Relaxed point defects in Cu2ZnGeTe2S2 (C2)

Each is one defect in a periodic cell, named by the atoms that it adds and removes. Nearby atoms may have rearranged, and its site needn't be the most stable one. Unless it was free, the lattice is the bulk crystal's, which may come from another functional.

Zn in place of one Te atom (Cu12Ge6S12Te11Zn7, charge +1, atomic moments summing to 0.8 μB), loosely relaxed in r2SCAN:
48
Lattice="3.8003 -8.4731 5.0933 3.8003 8.4731 5.0933 -4.9546 0 10.1433" pbc="T T T"
S 0.654 -1.468 1.851
Ge -1.096 -0.144 2.687
Cu 1.408 -2.861 3.457
Cu 1.435 2.905 3.523
Zn -0.478 1.398 4.672
Zn 3.746 -5.527 5.069
Te 1.762 -1.428 5.596
Te 1.748 4.168 5.692
Cu -0.044 -0.066 6.767
S -1.854 -1.383 6.919
S 4.329 -4.259 7.02
S 4.461 1.426 6.989
Ge 2.489 -2.983 7.631
Ge 2.595 2.618 7.621
S 0.715 1.434 8.25
S 0.703 -4.273 8.26
Cu -1.046 -2.798 8.554
Cu 5.233 -0.004 8.589
Cu -1.049 2.838 8.62
Te 3.332 -1.444 9.544
Te -2.945 1.366 9.52
Te 3.323 4.177 9.558
Zn 1.3 5.817 10.085
Zn 1.444 -5.444 10.229
Zn 1.339 0.179 10.186
Te -0.67 -1.456 10.745
Te 5.626 1.303 10.822
Te -0.701 4.194 10.764
Cu 3.688 -2.787 11.72
Cu -2.58 -0.014 11.673
Cu 3.738 2.801 11.708
S 1.948 -4.193 12.129
S 1.944 1.414 12.102
Ge 0.067 -3.009 12.713
Ge 0.068 2.626 12.687
Ge 0.073 8.281 12.683
S -1.77 -4.254 13.297
S 4.538 -1.397 13.301
S -1.856 1.401 13.305
Cu 2.749 -0.029 13.688
Te 0.848 4.215 14.599
Te 0.835 -1.458 14.651
Zn -1.155 0.19 15.223
Zn -1.181 5.817 15.198
Te 3.202 1.38 15.801
Cu 1.27 2.85 16.729
Cu 1.163 -2.888 16.793
S 2.017 -1.424 18.357

Zn in place of one Ge atom (Cu12Ge5S12Te12Zn7, charge -2), loosely relaxed in r2SCAN:
48
Lattice="3.8003 -8.4731 5.0933 3.8003 8.4731 5.0933 -4.9546 0 10.1433" pbc="T T T"
S 0.599 -1.411 1.906
Cu 1.444 -2.782 3.532
Cu 1.445 2.814 3.523
Te -0.491 1.397 4.472
Zn 3.747 0.12 5.102
Zn 3.739 5.817 5.089
Zn 3.849 -5.434 5.163
Te 1.825 -1.474 5.691
Te 1.752 4.183 5.708
Cu -0.062 -0.007 6.589
S 4.496 -4.252 7.008
S -1.836 -1.402 6.999
S 4.422 1.394 7.014
Zn 2.562 -3.119 7.631
Ge 2.56 2.608 7.631
Ge 2.56 8.303 7.628
S 0.695 1.394 8.243
S 0.628 -4.255 8.254
Cu -1.089 -2.814 8.614
Cu -1.041 2.839 8.612
Cu 5.181 0.002 8.671
Te -2.941 1.359 9.533
Te 3.293 -1.474 9.568
Te 3.37 4.184 9.554
Zn 1.279 -5.435 10.096
Zn 1.37 0.122 10.151
Zn 1.381 5.817 10.168
Te -0.698 -1.463 10.773
Te 5.619 1.404 10.785
Te -0.638 4.202 10.759
Cu 3.679 -2.783 11.729
Cu -2.585 0.003 11.702
Cu 3.683 2.812 11.737
S 1.935 -4.246 12.085
S 1.928 1.399 12.081
Ge 0.081 -3.036 12.701
Ge 0.083 2.615 12.701
Ge 0.081 8.26 12.7
S -1.77 -4.25 13.319
S -1.761 1.396 13.318
S 4.522 -1.41 13.354
Cu 2.756 0.013 13.699
Te 0.865 -1.46 14.622
Te 0.803 4.199 14.644
Te 3.108 1.362 15.869
Cu 1.253 -2.808 16.785
Cu 1.21 2.831 16.794
S 1.999 -1.401 18.405

Zn in place of one Ge atom (Cu12Ge5S12Te12Zn7, charge -1, atomic moments summing to 0.8 μB), loosely relaxed in r2SCAN:
48
Lattice="3.8003 -8.4731 5.0933 3.8003 8.4731 5.0933 -4.9546 0 10.1433" pbc="T T T"
S 0.606 -1.405 1.904
Cu 1.435 -2.788 3.53
Cu 1.441 2.803 3.516
Te -0.489 1.397 4.476
Zn 3.75 0.129 5.101
Zn 3.746 5.826 5.087
Zn 3.846 -5.426 5.155
Te 1.825 -1.469 5.682
Te 1.758 4.183 5.7
Cu -0.069 -0.016 6.587
S 4.484 -4.257 7.014
S -1.838 -1.407 7.002
S 4.418 1.389 7.021
Zn 2.559 -3.096 7.635
Ge 2.56 2.623 7.632
Ge 2.561 8.304 7.624
S 0.695 1.394 8.229
S 0.632 -4.259 8.255
Cu -1.091 -2.831 8.608
Cu -1.041 2.83 8.596
Cu 5.189 0.002 8.676
Te -2.942 1.363 9.539
Te 3.293 -1.464 9.576
Te 3.368 4.18 9.561
Zn 1.28 -5.431 10.105
Zn 1.37 0.14 10.146
Zn 1.375 5.821 10.163
Te -0.69 -1.464 10.761
Te 5.617 1.408 10.784
Te -0.638 4.196 10.751
Cu 3.69 -2.79 11.728
Cu -2.569 -0.004 11.695
Cu 3.683 2.806 11.748
S 1.937 -4.236 12.081
S 1.928 1.394 12.086
Ge 0.083 -3.024 12.7
Ge 0.086 2.619 12.7
Ge 0.08 8.272 12.703
S -1.769 -4.239 13.318
S -1.757 1.394 13.315
S 4.519 -1.403 13.352
Cu 2.74 0.002 13.708
Te 0.861 -1.469 14.639
Te 0.807 4.195 14.655
Te 3.109 1.362 15.866
Cu 1.255 -2.836 16.797
Cu 1.207 2.818 16.81
S 1.995 -1.405 18.399

Ge in place of one S atom (Cu12Ge7S11Te12Zn6, charge -2), loosely relaxed in r2SCAN:
48
Lattice="3.8003 -8.4731 5.0933 3.8003 8.4731 5.0933 -4.9546 0 10.1433" pbc="T T T"
S 0.597 -1.431 1.906
Cu 1.433 -2.777 3.549
Cu 1.443 2.604 3.601
Te -0.526 1.306 4.537
Zn 3.793 -5.358 5.136
Zn 3.737 5.812 5.071
Zn 3.834 0.1 5.151
Te 1.754 4.121 5.618
Te 1.832 -1.482 5.742
Cu -0.073 -0.068 6.681
S -1.862 -1.455 6.988
S 4.407 1.408 7.036
Ge 4.719 -4.305 7.067
Ge 2.679 -3.178 7.63
Ge 2.539 2.65 7.64
Ge 2.556 8.288 7.613
S 0.657 1.428 8.248
S 0.633 -4.193 8.276
Cu -1.126 -2.803 8.647
Cu -1.077 2.865 8.612
Cu 5.187 0.006 8.66
Te -2.976 1.408 9.545
Te 3.239 -1.414 9.551
Te 3.364 4.198 9.586
Zn 1.297 -5.457 10.111
Zn 1.355 5.817 10.134
Zn 1.297 0.188 10.157
Te -0.711 -1.444 10.773
Te 5.591 1.391 10.788
Te -0.655 4.226 10.755
Cu 3.704 -2.826 11.644
Cu -2.623 0.013 11.682
Cu 3.726 2.841 11.771
S 1.931 -4.245 12.057
S 1.934 1.449 12.062
Ge 0.068 -3.037 12.691
Ge 0.056 2.611 12.687
Ge 0.127 8.295 12.721
S -1.812 -4.233 13.246
S 4.507 -1.443 13.293
S -1.714 1.296 13.346
Cu 2.794 0.029 13.633
Te 0.926 -1.447 14.582
Te 0.786 4.179 14.628
Te 3.114 1.349 15.842
Cu 1.317 -2.651 16.778
Cu 1.201 2.806 16.759
S 2.045 -1.348 18.416

Ge in place of one S atom (Cu12Ge7S11Te12Zn6, charge -1, atomic moments summing to 0.6 μB), loosely relaxed in r2SCAN:
48
Lattice="3.8003 -8.4731 5.0933 3.8003 8.4731 5.0933 -4.9546 0 10.1433" pbc="T T T"
S 0.597 -1.405 1.932
Cu 1.429 -2.781 3.55
Cu 1.559 2.703 3.656
Te -0.489 1.405 4.448
Zn 3.757 -5.415 5.075
Zn 3.812 0.106 5.146
Zn 3.771 5.827 5.1
Te 1.796 -1.463 5.73
Te 1.783 4.18 5.711
Cu -0.086 0.02 6.605
Ge 4.631 -4.346 7.014
S -1.84 -1.403 6.957
S 4.413 1.411 7.021
Ge 2.618 -3.138 7.628
Ge 2.541 8.294 7.61
Ge 2.555 2.632 7.655
S 0.676 1.424 8.241
S 0.626 -4.2 8.256
Cu -1.104 -2.77 8.606
Cu 5.176 -0.015 8.633
Cu -1.086 2.835 8.589
Te -2.981 1.38 9.518
Te 3.244 -1.43 9.552
Te 3.369 4.185 9.585
Zn 1.284 -5.438 10.122
Zn 1.369 5.818 10.138
Zn 1.3 0.182 10.165
Te -0.612 4.173 10.738
Te -0.715 -1.443 10.773
Te 5.565 1.354 10.77
Cu 3.684 -2.798 11.683
Cu -2.619 0.018 11.678
Cu 3.71 2.818 11.758
S 1.927 -4.235 12.068
S 1.945 1.405 12.101
Ge 0.056 -3.042 12.689
Ge 0.092 2.608 12.701
Ge 0.121 8.287 12.699
S -1.823 -4.235 13.24
S 4.497 -1.422 13.329
S -1.701 1.314 13.328
Cu 2.722 -0.02 13.704
Te 0.813 4.207 14.618
Te 0.861 -1.523 14.665
Te 3.117 1.357 15.847
Cu 1.203 2.814 16.74
Cu 1.408 -2.782 16.844
S 2.05 -1.36 18.433

Ge in place of one Te atom (Cu12Ge7S12Te11Zn6, charge -2), loosely relaxed in r2SCAN:
48
Lattice="3.8003 -8.4731 5.0933 3.8003 8.4731 5.0933 -4.9546 0 10.1433" pbc="T T T"
S 0.59 -1.447 1.809
Ge -1.135 -0.143 2.685
Cu 1.414 -2.701 3.53
Cu 1.373 2.713 3.47
Ge -0.192 1.299 4.426
Zn 3.808 -5.481 5.149
Zn 3.698 0.25 5.059
Zn 3.731 5.769 5.056
Te 1.432 -0.983 5.481
Te 1.75 4.136 5.667
Cu -0.42 0.33 6.641
S 4.529 -4.291 7.011
S -1.862 -1.417 7.038
S 4.422 1.431 7.021
Ge 2.45 -3.079 7.381
Ge 2.571 2.662 7.653
S 0.714 1.458 8.305
S 0.762 -4.421 8.405
Cu -0.984 -2.919 8.622
Cu -1.067 2.865 8.645
Cu 5.167 0.005 8.656
Te 3.286 -1.53 9.463
Te -2.954 1.358 9.525
Te 3.389 4.213 9.605
Zn 1.366 5.859 10.121
Zn 1.395 0.12 10.155
Zn 1.618 -5.788 10.259
Te -0.659 -1.478 10.748
Te 5.652 1.325 10.83
Te -0.628 4.233 10.763
Cu 3.697 -2.806 11.682
Cu -2.569 -0.037 11.667
Cu 3.771 2.82 11.77
S 1.951 -4.242 12.105
S 2.004 1.386 12.068
Ge 0.084 -3.037 12.698
Ge 0.143 2.607 12.66
Ge 0.043 8.227 12.726
S -1.736 1.44 13.226
S 4.516 -1.425 13.306
S -1.803 -4.191 13.359
Cu 2.758 -0.012 13.726
Te 0.771 -1.417 14.628
Te 0.829 4.168 14.632
Te 3.149 1.357 15.888
Cu 1.23 -2.795 16.746
Cu 1.253 2.846 16.831
S 1.969 -1.43 18.398

Ge in place of one Te atom (Cu12Ge7S12Te11Zn6, charge -1, atomic moments summing to 0.7 μB), loosely relaxed in r2SCAN:
48
Lattice="3.8003 -8.4731 5.0933 3.8003 8.4731 5.0933 -4.9546 0 10.1433" pbc="T T T"
S 0.591 -1.431 1.821
Ge -1.134 -0.116 2.661
Cu 1.408 -2.724 3.52
Cu 1.397 2.745 3.561
Ge -0.233 1.275 4.496
Zn 3.757 5.794 5.05
Zn 3.78 -5.494 5.106
Zn 3.752 0.236 5.063
Te 1.54 -1.102 5.527
Te 1.758 4.157 5.69
Cu -0.305 0.206 6.71
S 4.433 -4.339 7.04
S -1.874 -1.412 6.998
S 4.45 1.431 7.008
Ge 2.47 -3.027 7.456
Ge 2.593 2.646 7.638
S 0.735 -4.347 8.328
S 0.722 1.462 8.305
Cu -1 -2.865 8.597
Cu 5.183 -0.005 8.634
Cu -1.062 2.855 8.618
Te 3.296 -1.504 9.491
Te -2.96 1.365 9.518
Te 3.368 4.208 9.585
Zn 1.337 5.847 10.097
Zn 1.604 -5.723 10.192
Zn 1.374 0.131 10.176
Te -0.672 -1.463 10.757
Te 5.626 1.33 10.808
Te -0.654 4.22 10.755
Cu 3.688 -2.798 11.707
Cu -2.586 -0.009 11.669
Cu 3.75 2.82 11.749
S 1.948 -4.239 12.081
S 1.988 1.391 12.087
Ge 0.087 -3.036 12.693
Ge 0.138 2.627 12.66
Ge 0.039 8.243 12.701
S -1.734 1.436 13.247
S -1.802 -4.192 13.339
S 4.526 -1.387 13.303
Cu 2.728 -0.023 13.738
Te 0.845 4.193 14.618
Te 0.787 -1.466 14.66
Te 3.165 1.371 15.865
Cu 1.179 -2.887 16.791
Cu 1.269 2.848 16.805
S 1.975 -1.441 18.378

Ge in place of one Cu atom (Cu11Ge7S12Te12Zn6, charge +3), relaxed in r2SCAN:
48
Lattice="3.8003 -8.4731 5.0933 3.8003 8.4731 5.0933 -4.9546 0 10.1433" pbc="T T T"
S 0.678 -1.45 1.942
Cu 1.395 2.821 3.544
Cu 1.464 -2.828 3.555
Te -0.475 1.377 4.508
Zn 3.709 -5.416 5.185
Zn 3.78 0.076 5.174
Te 1.753 -1.477 5.717
Te 1.791 4.196 5.681
Cu -0.114 0.006 6.644
S 4.413 -4.207 7.044
S -1.846 -1.429 6.982
S 4.403 1.4 7.007
Ge 2.54 -3.019 7.648
Ge 2.571 2.633 7.61
Ge 2.495 8.36 7.656
S 0.702 1.437 8.212
S 0.685 -4.234 8.264
Cu -1.12 -2.876 8.549
Cu 5.184 0.009 8.627
Cu -0.976 2.92 8.623
Te -2.972 1.443 9.434
Te 3.355 4.199 9.538
Te 3.312 -1.476 9.588
Zn 1.439 0.287 10.094
Zn 1.352 5.812 10.14
Zn 1.305 -5.484 10.166
Te -0.535 -1.55 10.702
Te 5.56 1.379 10.766
Te -0.701 4.247 10.778
Ge -2.496 -0.037 11.572
Cu 3.688 -2.845 11.736
Cu 3.71 2.88 11.715
S 1.918 -4.239 12.1
S 1.983 1.415 12.071
Ge 0.157 2.656 12.625
Ge 0.054 8.175 12.633
Ge 0.09 -3.081 12.834
S -1.782 -4.281 13.326
S 4.52 -1.427 13.319
S -1.82 1.409 13.31
Cu 2.796 0.013 13.676
Te 0.891 -1.423 14.65
Te 0.849 4.119 14.653
Zn -1.146 5.752 15.164
Te 3.109 1.352 15.871
Cu 1.198 -2.783 16.814
Cu 1.223 2.786 16.822
S 1.994 -1.406 18.437

Ge in place of one Cu atom (Cu11Ge7S12Te12Zn6, charge +1), loosely relaxed in r2SCAN:
48
Lattice="3.8003 -8.4731 5.0933 3.8003 8.4731 5.0933 -4.9546 0 10.1433" pbc="T T T"
Cu 1.46 2.799 3.45
Cu 1.391 -2.84 3.547
Te -0.431 1.306 4.363
Zn 3.803 -5.489 5.104
Te 1.816 -1.414 5.647
Te 1.657 4.079 5.663
Cu -0.086 0.036 6.589
S 4.079 6.68 6.924
S 4.435 -4.231 6.994
S -1.827 -1.392 6.956
S 4.453 1.448 7.044
Ge 2.578 -2.999 7.591
Ge 2.565 2.623 7.622
Ge 2.465 8.165 7.59
S 0.713 1.404 8.236
S 0.721 -4.188 8.254
Cu -0.996 -2.726 8.596
Cu 5.206 0.023 8.648
Cu -1.004 2.865 8.607
Te 3.314 -1.45 9.559
Te -2.92 1.337 9.551
Te 3.318 4.155 9.597
Zn 1.365 -5.502 10.121
Zn 1.329 5.822 10.134
Zn 1.379 0.261 10.178
Te -0.659 -1.385 10.791
Te 5.616 1.352 10.789
Te -0.651 4.213 10.77
Cu 3.646 -2.849 11.702
Cu 3.786 2.859 11.756
Ge -2.792 -0.065 12.012
S 1.893 -4.26 12.084
S 2.035 1.444 12.109
Ge 0.059 -3.034 12.729
Ge 0.286 2.762 12.707
Ge 0.088 8.224 12.686
S -1.789 -4.242 13.33
S 4.41 -1.452 13.325
S -1.517 1.64 13.446
Cu 2.737 0.032 13.743
Te 0.858 -1.459 14.634
Te 0.935 4.291 14.661
Zn -1.308 5.617 15.024
Zn -1.085 0.202 15.289
Te 3.141 1.38 15.881
Cu 1.227 -2.827 16.767
Cu 1.246 2.855 16.781
S 1.984 -1.405 18.365

Ge in place of one Zn atom (Cu12Ge7S12Te12Zn5, charge +2), loosely relaxed in r2SCAN:
48
Lattice="3.8003 -8.4731 5.0933 3.8003 8.4731 5.0933 -4.9546 0 10.1433" pbc="T T T"
S 0.647 -1.432 1.914
Cu 1.455 2.819 3.528
Cu 1.423 -2.828 3.551
Te -0.459 1.377 4.465
Te 1.778 -1.435 5.68
Te 1.785 4.186 5.684
Cu -0.127 0.021 6.624
S 4.449 -4.256 7.017
S -1.865 -1.403 7.006
S 4.402 1.406 7.022
Ge 2.511 -2.994 7.616
Ge 2.542 2.616 7.619
Ge 2.611 8.238 7.68
S 0.7 -4.24 8.238
S 0.684 1.405 8.242
Cu -1.051 -2.815 8.595
Cu 5.209 -0.003 8.63
Cu -1.047 2.847 8.629
Te 3.322 4.188 9.542
Te 3.336 -1.48 9.581
Te -2.939 1.357 9.562
Zn 1.329 -5.479 10.163
Zn 1.334 0.181 10.16
Zn 1.327 5.817 10.162
Te -0.675 -1.47 10.752
Te 5.593 1.371 10.765
Te -0.665 4.184 10.788
Cu 3.71 -2.831 11.742
Cu -2.553 -0.009 11.709
Cu 3.703 2.854 11.702
S 1.949 -4.24 12.094
S 1.97 1.405 12.085
Ge 0.141 -2.992 12.716
Ge 0.116 2.612 12.716
Ge 0.038 8.234 12.653
S -1.796 -4.253 13.314
S 4.513 -1.403 13.321
S -1.748 1.403 13.311
Cu 2.777 0.024 13.707
Te 0.872 -1.443 14.647
Te 0.873 4.189 14.645
Ge -1.15 -5.491 15.236
Zn -1.148 0.171 15.237
Zn -1.151 5.794 15.235
Te 3.111 1.383 15.867
Cu 1.229 -2.839 16.779
Cu 1.2 2.823 16.805
S 1.999 -1.434 18.414

Zn in place of one Cu atom (Cu23Ge12S24Te24Zn13, charge +1), relaxed in r2SCAN:
96
Lattice="1.323 8.4731 10.165 -1.323 8.4731 -10.165 -12.5552 5.6487 -0.0433" pbc="T T T"
Te -3.342 9.837 -9.572
Te -9.528 12.611 -9.611
Zn -11.467 14.11 -8.697
Cu -5.223 11.308 -8.621
S -6.98 9.891 -8.261
S -13.278 12.672 -8.275
Ge -2.592 8.305 -7.61
Ge -8.836 11.074 -7.601
Cu -6.184 8.475 -6.653
Cu -12.464 11.283 -6.65
Te -1.791 9.841 -5.676
Te -8.05 12.67 -5.707
Zn -3.808 5.802 -5.087
Zn -10.075 8.62 -5.106
Zn -3.815 11.467 -5.086
Zn -10.08 14.252 -5.076
Te -5.809 9.838 -4.495
Te -12.093 12.655 -4.5
Te -5.807 15.485 -4.49
Te -12.089 18.309 -4.515
Cu -7.691 16.946 -3.554
Cu -1.42 8.48 -3.518
Cu -7.689 11.306 -3.545
Cu -1.422 14.125 -3.536
S -3.175 7.057 -3.173
S -9.445 9.88 -3.194
S -3.173 12.705 -3.17
S -9.449 15.531 -3.195
Ge -5.029 8.282 -2.562
Ge -11.307 11.094 -2.568
Ge -5.035 13.92 -2.558
Ge -11.318 16.738 -2.584
S -0.624 4.24 -1.919
S -6.889 7.062 -1.947
S -0.621 9.887 -1.912
S -6.897 12.716 -1.938
Cu -2.382 5.656 -1.56
Cu -8.62 8.499 -1.577
Cu -2.381 11.301 -1.559
Cu -8.657 14.127 -1.58
Te -10.575 7.054 -0.706
Te -4.258 4.182 -0.625
Te -4.263 9.839 -0.621
Te -10.537 12.663 -0.642
Te -4.269 15.483 -0.62
Te -10.545 18.294 -0.643
Zn -0.039 3.028 0.022
Zn -6.223 5.847 -0.038
Zn -6.264 11.465 -0.026
Zn -0.01 14.241 -0.032
Zn -12.553 14.278 -0.04
Zn -6.282 17.096 -0.016
Te -2.006 7.01 0.602
Te -8.286 9.853 0.58
Te -2.02 12.659 0.607
Te -8.29 15.483 0.581
Cu -3.881 8.488 1.537
Cu -10.173 11.314 1.522
Cu -3.9 14.132 1.543
Cu -10.171 16.946 1.524
S -5.627 7.057 1.901
S -11.926 9.891 1.884
S -5.65 12.706 1.901
S -11.926 15.528 1.878
Ge -1.238 5.456 2.542
Ge -7.473 8.292 2.488
Ge -1.233 11.091 2.533
Ge -7.513 13.919 2.514
S -9.376 12.714 3.136
S -9.386 18.351 3.138
S -3.094 4.235 3.152
S -9.371 7.079 3.155
S -3.095 9.889 3.154
S -3.099 15.535 3.152
Cu -4.842 5.656 3.515
Cu -11.154 8.477 3.498
Cu -4.86 11.297 3.509
Cu -11.137 14.123 3.491
Te -6.742 15.484 4.448
Te -0.465 7.015 4.474
Te -6.739 9.828 4.451
Te -0.473 12.655 4.476
Zn -8.753 11.451 5.04
Zn -2.476 8.632 5.069
Te -4.497 12.654 5.67
Te -10.772 15.481 5.658
Cu -0.097 11.305 6.638
Cu -6.369 14.129 6.609
S -1.851 9.882 6.99
S -8.116 12.699 6.962
Ge -3.714 11.092 7.602
Ge -10.002 13.875 7.555
S 0.688 7.056 8.247
S -5.572 9.876 8.225
Cu -7.35 11.265 8.549
Cu -1.069 8.47 8.599

Cu in place of one Zn atom (Cu25Ge12S24Te24Zn11, charge -1), relaxed in r2SCAN:
96
Lattice="1.323 8.4731 10.165 -1.323 8.4731 -10.165 -12.5552 5.6487 -0.0433" pbc="T T T"
Te -9.629 12.678 -9.586
Cu -11.518 14.154 -8.665
Cu -5.191 11.277 -8.634
S -6.963 9.881 -8.27
S -13.261 12.709 -8.286
Ge -2.582 8.293 -7.663
Ge -8.836 11.095 -7.666
Cu -6.18 8.475 -6.653
Cu -12.464 11.302 -6.676
Te -1.803 9.83 -5.703
Te -8.07 12.658 -5.723
Zn -3.795 5.808 -5.094
Zn -10.094 8.63 -5.104
Zn -3.795 11.456 -5.101
Zn -10.084 14.282 -5.122
Te -5.813 9.839 -4.49
Te -12.081 12.662 -4.515
Te -5.809 15.48 -4.487
Te -12.093 18.301 -4.515
Cu -7.718 11.296 -3.555
Cu -7.694 16.952 -3.552
Cu -1.416 8.481 -3.539
Cu -1.416 14.13 -3.53
S -3.167 7.054 -3.172
S -9.468 9.876 -3.187
S -3.173 12.705 -3.171
S -9.45 15.529 -3.193
Ge -5.037 8.265 -2.561
Ge -11.358 11.07 -2.57
Ge -11.315 16.747 -2.576
Ge -5.038 13.919 -2.544
S -0.615 4.21 -1.892
S -6.906 7.065 -1.936
S -0.622 9.882 -1.917
S -6.908 12.7 -1.941
Cu -2.353 5.641 -1.576
Cu -8.689 8.446 -1.572
Cu -2.388 11.292 -1.558
Cu -8.674 14.11 -1.578
Te -4.259 4.193 -0.619
Te -10.606 7.056 -0.622
Te -4.274 9.83 -0.618
Te -10.558 12.646 -0.647
Te -4.247 15.499 -0.624
Te -10.545 18.312 -0.639
Cu -0.002 3.045 -0.005
Zn -6.278 5.801 -0.024
Zn -0.005 8.619 0.005
Zn -6.294 11.446 -0.017
Zn -0.002 14.295 -0.002
Zn -6.268 17.101 -0.018
Te -1.953 1.409 0.575
Te -2.005 6.997 0.606
Te -8.302 9.834 0.577
Te -2.009 12.661 0.597
Te -8.282 15.482 0.579
Cu -3.886 8.466 1.543
Cu -10.206 11.29 1.532
Cu -3.895 14.134 1.536
Cu -10.17 16.95 1.52
S -11.938 9.85 1.847
S -5.649 7.052 1.899
S -5.649 12.708 1.896
S -11.927 15.527 1.879
Ge -1.196 5.417 2.522
Ge -7.518 8.27 2.507
Ge -1.236 11.099 2.534
Ge -7.517 13.919 2.519
S -3.089 4.234 3.145
S -9.383 7.067 3.13
S -9.381 12.704 3.124
S -9.379 18.358 3.134
S -3.099 9.884 3.154
S -3.101 15.528 3.161
Cu -4.849 5.644 3.51
Cu -11.15 8.483 3.481
Cu -4.861 11.299 3.512
Cu -11.14 14.12 3.498
Te -6.75 9.835 4.446
Te -0.474 7.007 4.469
Te -0.465 12.654 4.472
Te -6.749 15.489 4.45
Zn -8.765 11.454 5.049
Zn -2.471 8.627 5.077
Te -4.482 12.66 5.677
Te -10.758 15.475 5.659
Cu -0.084 11.314 6.641
Cu -6.372 14.13 6.613
S -1.845 9.887 6.992
S -8.122 12.697 6.959
Ge -3.708 11.098 7.614
Ge -9.965 13.939 7.614
S 0.712 7.066 8.241
S -5.577 9.885 8.23
Cu -1.036 8.501 8.622
Cu -7.335 11.305 8.588
